Relaxed structures: F-43m GaP(111)B on R-3m Ca2PI(0001)

8 cells of GaP(111)B on 6 of Ca2PI(0001), with [10-1] along [1-100]; the film is strained by −3.3% and −3.3% in the plane and +1.6% along its normal. The learned potential PET-MAD placed the film on the substrate, for up to three pairs of terminations. DFT then relaxed up to 6 Å on each side of the interface, with the rest of the substrate held and the rest of the film rigid, and the same atoms of each slab alone.

The interface (36 Ca, 64 Ga, 18 I and 82 P atoms), relaxed in r2SCAN+rVV10:
200
Lattice="-6.4335 -3.7144 0 6.4335 -11.1432 0 0 0 60.48" pbc="T T F"
I 4.163 -9.979 6.812
I 2.019 -6.265 6.812
I -0.126 -2.55 6.812
Ca 4.15 -7.512 8.858
Ca 2.006 -3.798 8.858
Ca -0.139 -0.083 8.858
Ca 2.249 -11.088 9.037
Ca 0.105 -7.373 9.037
Ca -2.04 -3.659 9.037
P 0.001 -12.382 10.243
P -2.144 -8.668 10.243
P -4.289 -4.954 10.243
P 2.139 -8.674 10.479
P -0.006 -4.959 10.479
P -2.151 -1.245 10.479
Ca -0.055 -9.94 11.72
Ca -2.2 -6.225 11.72
Ca -4.344 -2.511 11.72
Ca 4.337 -9.881 11.8
Ca 2.193 -6.166 11.8
Ca 0.048 -2.452 11.8
I 2.144 -11.143 14.033
I 0 -7.429 14.033
I 4.289 -7.429 14.033
I -2.145 -3.714 14.033
I 2.144 -3.714 14.033
I 0 0 14.033
Ca 0 -12.381 16.316
Ca -2.144 -8.667 16.316
Ca 2.144 -8.667 16.316
Ca -4.289 -4.952 16.316
Ca 0 -4.952 16.316
Ca -2.145 -1.238 16.316
P 0 -9.905 17.723
P 4.289 -9.905 17.723
P -2.144 -6.191 17.723
P 2.144 -6.191 17.723
P -4.289 -2.476 17.723
P 0 -2.476 17.723
Ca 2.144 -11.143 19.13
Ca 0 -7.429 19.13
Ca 4.289 -7.429 19.13
Ca -2.145 -3.714 19.13
Ca 2.144 -3.714 19.13
Ca 0 0 19.13
I 0 -12.381 21.413
I -2.144 -8.667 21.413
I 2.144 -8.667 21.413
I -4.289 -4.952 21.413
I 0 -4.952 21.413
I -2.145 -1.238 21.413
Ca -4.274 -2.49 23.621
Ca -0.026 -9.882 23.73
Ca 4.292 -9.879 23.656
Ca -2.136 -6.237 23.719
Ca 0.003 -2.52 23.652
Ca 2.115 -6.224 23.759
P 2.132 -11.163 25.017
P -6.399 -3.726 24.952
P -2.156 -11.104 25.148
P 2.136 -3.765 25.101
P -2.177 -3.749 25.056
P 0.003 -7.448 25.252
Ca 0.006 -12.44 26.429
Ca -2.088 -1.224 26.396
Ca 2.218 -8.786 26.538
Ca -4.324 -5.011 26.45
Ca -2.189 -8.612 26.592
Ca -0.092 -4.894 26.581
I 4.391 -10.027 28.384
I -0.041 -2.37 28.434
I 2.092 -6.272 28.824
Ga -2.308 -6.057 29.338
Ga 0.945 -11.594 29.484
P 2.018 -13.493 31.018
P -1.205 -7.935 30.979
P -4.183 -6.17 31.117
P -1.228 -4.465 31.097
P -1.018 -11.747 31.167
P 2.027 -9.993 31.156
P -1.107 -0.658 31.278
P 2.102 -6.221 31.363
Ga -2.058 -9.852 31.929
Ga 4.231 -9.894 31.933
Ga 0.888 -8.149 31.918
Ga -5.329 -4.295 31.86
Ga 0.954 -4.235 31.87
Ga -2.276 -2.539 31.86
Ga 1.034 -11.791 32.286
Ga -2.169 -6.236 32.275
P -2.214 -9.895 34.315
P 4.225 -9.898 34.329
P 1.005 -8.039 34.308
P -5.413 -4.332 34.283
P 1.006 -4.325 34.281
P -2.209 -2.483 34.283
P -2.199 -6.197 34.545
P 1.016 -11.763 34.556
Ga -0.078 -13.667 35.203
Ga 3.21 -11.771 35.203
Ga -0.086 -9.863 35.212
Ga -3.313 -8.077 35.21
Ga 3.153 -8.046 35.178
Ga -0.014 -6.176 35.21
Ga -3.297 -4.297 35.206
Ga -0.064 -2.469 35.159
P -0.059 -13.618 37.551
P 3.158 -11.761 37.551
P -0.059 -9.904 37.551
P -3.276 -8.047 37.551
P 3.158 -8.047 37.551
P -0.059 -6.189 37.551
P -3.276 -4.332 37.551
P -0.059 -2.475 37.551
Ga 2.086 -13.618 38.392
Ga -1.131 -11.761 38.392
Ga 5.303 -11.761 38.392
Ga 2.086 -9.903 38.392
Ga -1.131 -8.046 38.392
Ga -4.348 -6.189 38.392
Ga 2.086 -6.189 38.392
Ga -1.131 -4.332 38.392
P 2.085 -13.618 40.74
P -1.132 -11.761 40.74
P 5.302 -11.761 40.74
P 2.085 -9.904 40.74
P -1.132 -8.047 40.74
P -4.348 -6.189 40.74
P 2.085 -6.189 40.74
P -1.131 -4.332 40.74
Ga 1.014 -11.761 41.581
Ga -2.203 -9.903 41.581
Ga 4.23 -9.903 41.581
Ga 1.014 -8.046 41.581
Ga -2.203 -6.189 41.581
Ga -5.42 -4.332 41.581
Ga 1.014 -4.332 41.581
Ga -2.203 -2.475 41.581
P 1.013 -11.761 43.929
P -2.204 -9.904 43.929
P 4.23 -9.904 43.929
P 1.013 -8.047 43.929
P -2.204 -6.189 43.929
P -5.42 -4.332 43.929
P 1.013 -4.332 43.929
P -2.204 -2.475 43.929
Ga -0.059 -13.618 44.77
Ga 3.158 -11.761 44.77
Ga -0.059 -9.903 44.77
Ga -3.276 -8.046 44.77
Ga 3.158 -8.046 44.77
Ga -0.059 -6.189 44.77
Ga -3.276 -4.332 44.77
Ga -0.059 -2.475 44.77
P -0.059 -13.618 47.118
P 3.158 -11.761 47.118
P -0.059 -9.904 47.118
P -3.276 -8.047 47.118
P 3.158 -8.047 47.118
P -0.059 -6.189 47.118
P -3.276 -4.332 47.118
P -0.059 -2.475 47.118
Ga 2.086 -13.618 47.959
Ga -1.131 -11.761 47.959
Ga 5.303 -11.761 47.959
Ga 2.086 -9.903 47.959
Ga -1.131 -8.046 47.959
Ga -4.348 -6.189 47.959
Ga 2.086 -6.189 47.959
Ga -1.131 -4.332 47.959
P 2.076 -13.618 50.291
P -1.124 -11.771 50.289
P 5.311 -11.751 50.29
P 2.086 -9.904 50.322
P -1.122 -8.037 50.29
P -4.347 -6.189 50.322
P 2.076 -6.19 50.291
P -1.124 -4.343 50.289
Ga -2.199 -9.903 51.075
Ga -2.199 -2.474 51.075
Ga 1.009 -11.771 51.178
Ga 4.245 -9.904 51.177
Ga 1.01 -8.036 51.178
Ga -2.189 -6.19 51.177
Ga -5.423 -4.322 51.178
Ga 1.009 -4.342 51.178
P -2.203 -9.909 53.473
P -2.203 -2.48 53.473
P 0.859 -12.031 53.56
P 4.536 -9.913 53.558
P 0.863 -7.787 53.559
P -1.897 -6.199 53.558
P 0.859 -4.602 53.56
P -5.57 -4.073 53.559
Ga 3.076 -11.63 53.679
Ga 0.101 -9.909 53.679
Ga 3.083 -8.19 53.68
Ga -3.357 -7.916 53.679
Ga -3.35 -4.476 53.68
Ga 0.101 -2.48 53.679

The strained slab of F-43m GaP(111)B alone (64 Ga and 64 P atoms), relaxed in r2SCAN+rVV10:
128
Lattice="-6.4335 -3.7144 0 6.4335 -11.1432 0 0 0 38.4" pbc="T T F"
Ga 0.992 -11.752 7.334
Ga -2.225 -6.18 7.334
P 2.112 -6.264 8.131
P -1.105 -0.693 8.131
P 2.013 -13.521 8.575
P -1.026 -11.774 8.61
P 2.021 -10.015 8.609
P -1.204 -7.949 8.575
P -4.243 -6.203 8.61
P -1.196 -4.444 8.609
Ga 4.313 -10.075 9.181
Ga -2.314 -9.899 9.219
Ga 1.04 -7.963 9.219
Ga 1.096 -4.503 9.182
Ga -5.53 -4.327 9.219
Ga -2.177 -2.391 9.219
Ga 1.008 -11.779 9.848
Ga -2.208 -6.208 9.848
P -2.213 -9.935 11.637
P 4.228 -9.925 11.615
P 1.023 -8.066 11.638
P -5.43 -4.363 11.637
P 1.011 -4.353 11.615
P -2.194 -2.495 11.638
P 1.013 -11.786 12.065
P -2.204 -6.214 12.065
Ga 3.164 -8.082 12.535
Ga -0.053 -2.51 12.535
Ga -0.112 -13.722 12.583
Ga 3.252 -11.779 12.583
Ga -0.109 -9.843 12.581
Ga -3.329 -8.15 12.583
Ga 0.036 -6.208 12.583
Ga -3.325 -4.272 12.581
P -0.057 -13.643 14.922
P 3.16 -11.786 14.922
P -0.057 -9.929 14.922
P -3.274 -8.071 14.922
P 3.16 -8.071 14.922
P -0.057 -6.214 14.922
P -3.274 -4.357 14.922
P -0.057 -2.5 14.922
Ga 2.088 -13.643 15.763
Ga -1.129 -11.786 15.763
Ga 5.305 -11.786 15.763
Ga 2.088 -9.928 15.763
Ga -1.129 -8.071 15.763
Ga -4.345 -6.214 15.763
Ga 2.088 -6.214 15.763
Ga -1.129 -4.357 15.763
P 2.088 -13.643 18.112
P -1.129 -11.786 18.112
P 5.304 -11.786 18.112
P 2.088 -9.929 18.112
P -1.129 -8.071 18.112
P -4.346 -6.214 18.112
P 2.088 -6.214 18.112
P -1.129 -4.357 18.112
Ga 1.016 -11.786 18.952
Ga -2.201 -9.928 18.952
Ga 4.233 -9.928 18.952
Ga 1.016 -8.071 18.952
Ga -2.201 -6.214 18.952
Ga -5.418 -4.357 18.952
Ga 1.016 -4.357 18.952
Ga -2.201 -2.499 18.952
P 1.015 -11.786 21.301
P -2.201 -9.929 21.301
P 4.232 -9.929 21.301
P 1.015 -8.071 21.301
P -2.201 -6.214 21.301
P -5.418 -4.357 21.301
P 1.015 -4.357 21.301
P -2.201 -2.5 21.301
Ga -0.056 -13.643 22.141
Ga 3.161 -11.786 22.141
Ga -0.056 -9.928 22.141
Ga -3.273 -8.071 22.141
Ga 3.161 -8.071 22.141
Ga -0.056 -6.214 22.141
Ga -3.273 -4.357 22.141
Ga -0.056 -2.499 22.141
P -0.057 -13.643 24.49
P 3.16 -11.786 24.49
P -0.057 -9.929 24.49
P -3.274 -8.071 24.49
P 3.16 -8.071 24.49
P -0.057 -6.214 24.49
P -3.274 -4.357 24.49
P -0.057 -2.5 24.49
Ga 2.088 -13.643 25.33
Ga -1.129 -11.786 25.33
Ga 5.305 -11.786 25.33
Ga 2.088 -9.928 25.33
Ga -1.129 -8.071 25.33
Ga -4.345 -6.214 25.33
Ga 2.088 -6.214 25.33
Ga -1.129 -4.357 25.33
P 2.078 -13.643 27.662
P -1.122 -11.796 27.661
P 5.314 -11.776 27.661
P 2.089 -9.929 27.694
P -1.12 -8.062 27.661
P -4.345 -6.214 27.694
P 2.078 -6.214 27.662
P -1.122 -4.367 27.661
Ga -2.196 -9.928 28.446
Ga -2.196 -2.499 28.446
Ga 1.011 -11.796 28.549
Ga 4.247 -9.929 28.548
Ga 1.012 -8.061 28.549
Ga -2.186 -6.215 28.548
Ga 1.011 -4.367 28.549
Ga -5.421 -4.347 28.549
P -2.2 -9.934 30.844
P -2.2 -2.505 30.844
P 0.861 -12.056 30.931
P 4.539 -9.938 30.929
P 0.866 -7.812 30.93
P -1.895 -6.224 30.929
P 0.861 -4.627 30.931
P -5.568 -4.098 30.93
Ga 3.079 -11.655 31.05
Ga -3.355 -7.941 31.05
Ga 0.104 -9.934 31.051
Ga 3.085 -8.215 31.051
Ga -3.348 -4.5 31.051
Ga 0.104 -2.505 31.051

The interface (36 Ca, 64 Ga, 18 I and 82 P atoms), relaxed in r2SCAN+rVV10:
200
Lattice="-6.4335 -3.7144 0 6.4335 -11.1432 0 0 0 64" pbc="T T F"
I 4.163 -9.979 7.115
I 2.019 -6.265 7.115
I -0.126 -2.55 7.115
Ca 4.15 -7.512 9.162
Ca 2.006 -3.798 9.162
Ca -0.139 -0.083 9.162
Ca 2.249 -11.088 9.34
Ca 0.105 -7.373 9.34
Ca -2.04 -3.659 9.34
P 0.001 -12.382 10.547
P -2.144 -8.668 10.547
P -4.289 -4.954 10.547
P 2.139 -8.674 10.783
P -0.006 -4.959 10.783
P -2.151 -1.245 10.783
Ca -0.055 -9.94 12.023
Ca -2.2 -6.225 12.023
Ca -4.344 -2.511 12.023
Ca 4.337 -9.881 12.103
Ca 2.193 -6.166 12.103
Ca 0.048 -2.452 12.103
I 2.144 -11.143 14.336
I 0 -7.429 14.336
I 4.289 -7.429 14.336
I -2.145 -3.714 14.336
I 2.144 -3.714 14.336
I 0 0 14.336
Ca 0 -12.381 16.619
Ca -2.144 -8.667 16.619
Ca 2.144 -8.667 16.619
Ca -4.289 -4.952 16.619
Ca 0 -4.952 16.619
Ca -2.145 -1.238 16.619
P 0 -9.905 18.026
P 4.289 -9.905 18.026
P -2.144 -6.191 18.026
P 2.144 -6.191 18.026
P -4.289 -2.476 18.026
P 0 -2.476 18.026
Ca 2.144 -11.143 19.433
Ca 0 -7.429 19.433
Ca 4.289 -7.429 19.433
Ca -2.145 -3.714 19.433
Ca 2.144 -3.714 19.433
Ca 0 0 19.433
I 0 -12.381 21.716
I -2.144 -8.667 21.716
I 2.144 -8.667 21.716
I -4.289 -4.952 21.716
I 0 -4.952 21.716
I -2.145 -1.238 21.716
Ca 0.056 -9.873 23.994
Ca 4.272 -9.942 23.954
Ca 2.103 -6.186 23.953
Ca -2.118 -6.145 24.042
Ca -4.24 -2.472 24.043
Ca -0.043 -2.497 23.991
P -2.124 -11.13 25.235
P -4.289 -7.406 25.315
P -6.415 -3.723 25.316
P 2.149 -11.152 25.469
P -0.004 -7.415 25.471
P -2.154 -3.716 25.542
Ca -0.09 -12.42 26.69
Ca -2.219 -8.722 26.676
Ca 2.272 -8.598 26.813
Ca -4.393 -5.01 26.798
Ca 4.412 -12.307 26.919
Ca 0.116 -4.873 26.916
I 4.383 -9.784 28.811
I 2.295 -6.16 28.806
I 0.106 -2.412 29.053
P -3.142 -4.167 31.739
P 0.237 -13.516 31.791
P 3.285 -11.763 31.796
P -3.127 -8.013 31.803
P 0.192 -6.096 31.799
P 3.304 -7.888 31.863
Ga 5.293 -11.324 32.788
Ga -3.759 -6.08 32.82
Ga -1.17 -4.583 32.814
Ga -1.137 -12.043 32.851
Ga 2.693 -9.836 32.851
Ga -1.165 -7.576 32.871
Ga 2.258 -6.078 32.871
Ga -4.151 -2.406 32.88
P -0.923 -11.635 35.146
P 2.233 -9.816 35.146
P -4.199 -6.092 35.132
P -0.931 -4.204 35.126
P -0.929 -0.55 35.113
P 2.276 -13.533 35.198
P -0.928 -7.981 35.159
P 2.268 -6.09 35.191
Ga 1.209 -11.685 36.005
Ga -2.034 -9.811 36.003
Ga 4.417 -9.811 35.967
Ga 1.21 -7.94 36.003
Ga -2.021 -6.087 35.97
Ga -5.237 -4.229 36.002
Ga 1.201 -4.245 35.999
Ga -2.024 -2.374 36.001
P 1.2 -11.669 38.342
P -2.017 -9.811 38.342
P 4.417 -9.811 38.342
P 1.2 -7.954 38.342
P -2.017 -6.097 38.342
P -5.233 -4.24 38.342
P 1.2 -4.24 38.342
P -2.017 -2.383 38.342
Ga 0.128 -13.525 39.182
Ga 3.345 -11.668 39.182
Ga 0.129 -9.811 39.182
Ga -3.088 -7.954 39.182
Ga 3.345 -7.954 39.182
Ga 0.128 -6.097 39.182
Ga -3.088 -4.239 39.182
Ga 0.128 -2.382 39.182
P 0.128 -13.526 41.531
P 3.345 -11.669 41.531
P 0.128 -9.811 41.531
P -3.089 -7.954 41.531
P 3.345 -7.954 41.531
P 0.128 -6.097 41.531
P -3.089 -4.24 41.531
P 0.128 -2.383 41.531
Ga 2.273 -13.525 42.371
Ga -0.944 -11.668 42.371
Ga 5.49 -11.668 42.371
Ga 2.273 -9.811 42.371
Ga -0.944 -7.954 42.371
Ga -4.16 -6.097 42.371
Ga 2.273 -6.097 42.371
Ga -0.944 -4.239 42.371
P 2.273 -13.526 44.72
P -0.944 -11.669 44.72
P 5.489 -11.669 44.72
P 2.273 -9.811 44.72
P -0.944 -7.954 44.72
P -4.161 -6.097 44.72
P 2.272 -6.097 44.72
P -0.944 -4.24 44.72
Ga 1.201 -11.668 45.56
Ga -2.016 -9.811 45.56
Ga 4.418 -9.811 45.56
Ga 1.201 -7.954 45.56
Ga -2.016 -6.097 45.56
Ga -5.233 -4.239 45.56
Ga 1.201 -4.239 45.56
Ga -2.016 -2.382 45.56
P 1.2 -11.669 47.909
P -2.017 -9.811 47.909
P 4.417 -9.811 47.909
P 1.2 -7.954 47.909
P -2.017 -6.097 47.909
P -5.233 -4.24 47.909
P 1.2 -4.24 47.909
P -2.017 -2.383 47.909
Ga 0.128 -13.525 48.749
Ga 3.345 -11.668 48.749
Ga 0.129 -9.811 48.749
Ga -3.088 -7.954 48.749
Ga 3.345 -7.954 48.749
Ga 0.128 -6.097 48.749
Ga -3.088 -4.239 48.749
Ga 0.128 -2.382 48.749
P 0.167 -13.595 51.084
P 3.346 -11.671 51.142
P 0.168 -9.742 51.084
P -3.088 -7.956 51.142
P 3.264 -7.955 51.084
P 0.167 -6.166 51.084
P -3.17 -4.24 51.084
P 0.168 -2.314 51.084
Ga -0.944 -11.668 51.54
Ga -0.944 -4.24 51.54
Ga 2.288 -13.501 52.051
Ga 5.461 -11.669 52.054
Ga 2.289 -9.839 52.051
Ga -0.972 -7.954 52.054
Ga -4.145 -6.125 52.051
Ga 2.288 -6.072 52.051
P -0.951 -11.673 53.752
P -0.951 -4.244 53.752
P 2.319 -13.445 54.505
P 5.391 -11.673 54.507
P 2.315 -9.897 54.503
P -1.042 -7.958 54.507
P -4.118 -6.183 54.503
P 2.319 -6.016 54.505
Ga 1.198 -7.955 54.71
Ga -5.236 -4.241 54.71
Ga 0.846 -11.672 55.197
Ga -1.84 -10.12 55.206
Ga 4.589 -9.513 55.201
Ga -1.845 -5.799 55.201
Ga 0.846 -4.243 55.197
Ga -1.84 -2.691 55.206
P -0.944 -11.677 56.882
P -0.944 -4.248 56.882

The strained slab of F-43m GaP(111)B alone (64 Ga and 64 P atoms), relaxed in r2SCAN+rVV10:
128
Lattice="-6.4335 -3.7144 0 6.4335 -11.1432 0 0 0 38.4" pbc="T T F"
P 0.218 -13.515 6.675
P 3.298 -11.737 6.674
P -3.136 -8.023 6.674
P 3.304 -7.878 6.679
P 0.218 -6.086 6.675
P -3.13 -4.163 6.679
Ga -1.153 -12.028 7.72
Ga 5.279 -11.296 7.713
Ga 2.695 -9.807 7.721
Ga -1.155 -7.582 7.713
Ga -3.738 -6.093 7.721
Ga -1.153 -4.599 7.72
Ga 2.275 -13.522 7.758
Ga 2.275 -6.093 7.758
P -0.922 -11.63 10.025
P 2.236 -9.807 10.026
P -0.924 -7.98 10.022
P -4.198 -6.093 10.026
P -0.922 -4.201 10.025
P -0.924 -0.551 10.022
P 2.276 -13.521 10.08
P 2.276 -6.093 10.08
Ga 1.21 -11.677 10.89
Ga -2.028 -9.804 10.889
Ga 4.419 -9.804 10.852
Ga 1.208 -7.936 10.889
Ga -2.015 -6.09 10.852
Ga -5.225 -4.222 10.889
Ga 1.21 -4.248 10.89
Ga -2.028 -2.376 10.889
P 1.204 -11.663 13.228
P -2.013 -9.805 13.228
P 4.421 -9.805 13.228
P 1.204 -7.948 13.228
P -2.013 -6.091 13.228
P -5.229 -4.234 13.228
P 1.204 -4.234 13.228
P -2.013 -2.377 13.228
Ga 0.133 -13.519 14.069
Ga 3.349 -11.662 14.069
Ga 0.133 -9.805 14.069
Ga -3.084 -7.948 14.069
Ga 3.349 -7.948 14.069
Ga 0.133 -6.091 14.069
Ga -3.084 -4.234 14.069
Ga 0.133 -2.376 14.069
P 0.132 -13.52 16.417
P 3.349 -11.663 16.417
P 0.132 -9.805 16.417
P -3.085 -7.948 16.417
P 3.349 -7.948 16.417
P 0.132 -6.091 16.417
P -3.085 -4.234 16.417
P 0.132 -2.377 16.417
Ga 2.277 -13.519 17.258
Ga -0.94 -11.662 17.258
Ga 5.494 -11.662 17.258
Ga 2.277 -9.805 17.258
Ga -0.94 -7.948 17.258
Ga -4.156 -6.091 17.258
Ga 2.277 -6.091 17.258
Ga -0.94 -4.234 17.258
P 2.277 -13.52 19.606
P -0.94 -11.663 19.606
P 5.493 -11.663 19.606
P 2.277 -9.805 19.606
P -0.94 -7.948 19.606
P -4.157 -6.091 19.606
P 2.277 -6.091 19.606
P -0.94 -4.234 19.606
Ga 1.205 -11.662 20.447
Ga -2.012 -9.805 20.447
Ga 4.422 -9.805 20.447
Ga 1.205 -7.948 20.447
Ga -2.012 -6.091 20.447
Ga -5.229 -4.234 20.447
Ga 1.205 -4.234 20.447
Ga -2.012 -2.376 20.447
P 1.204 -11.663 22.795
P -2.013 -9.805 22.795
P 4.421 -9.805 22.795
P 1.204 -7.948 22.795
P -2.013 -6.091 22.795
P -5.229 -4.234 22.795
P 1.204 -4.234 22.795
P -2.013 -2.377 22.795
Ga 0.133 -13.519 23.636
Ga 3.349 -11.662 23.636
Ga 0.133 -9.805 23.636
Ga -3.084 -7.948 23.636
Ga 3.349 -7.948 23.636
Ga 0.133 -6.091 23.636
Ga -3.084 -4.234 23.636
Ga 0.133 -2.376 23.636
P 0.171 -13.589 25.97
P 3.35 -11.665 26.029
P 0.172 -9.736 25.971
P -3.084 -7.95 26.029
P 3.268 -7.949 25.971
P 0.171 -6.16 25.97
P -3.166 -4.234 25.971
P 0.172 -2.308 25.971
Ga -0.94 -11.662 26.426
Ga -0.94 -4.234 26.426
Ga 2.292 -13.495 26.938
Ga 5.466 -11.663 26.94
Ga 2.293 -9.833 26.938
Ga -0.968 -7.948 26.94
Ga -4.141 -6.119 26.938
Ga 2.292 -6.066 26.938
P -0.947 -11.667 28.638
P -0.946 -4.238 28.638
P 2.323 -13.439 29.392
P 5.396 -11.667 29.393
P 2.319 -9.891 29.39
P -1.038 -7.952 29.393
P -4.114 -6.176 29.39
P 2.323 -6.01 29.392
Ga 1.202 -7.949 29.596
Ga -5.232 -4.235 29.596
Ga 0.85 -11.666 30.083
Ga -1.836 -10.114 30.092
Ga 4.593 -9.507 30.087
Ga -1.841 -5.793 30.087
Ga 0.85 -4.237 30.083
Ga -1.836 -2.685 30.092
P -0.94 -11.671 31.768
P -0.94 -4.242 31.768
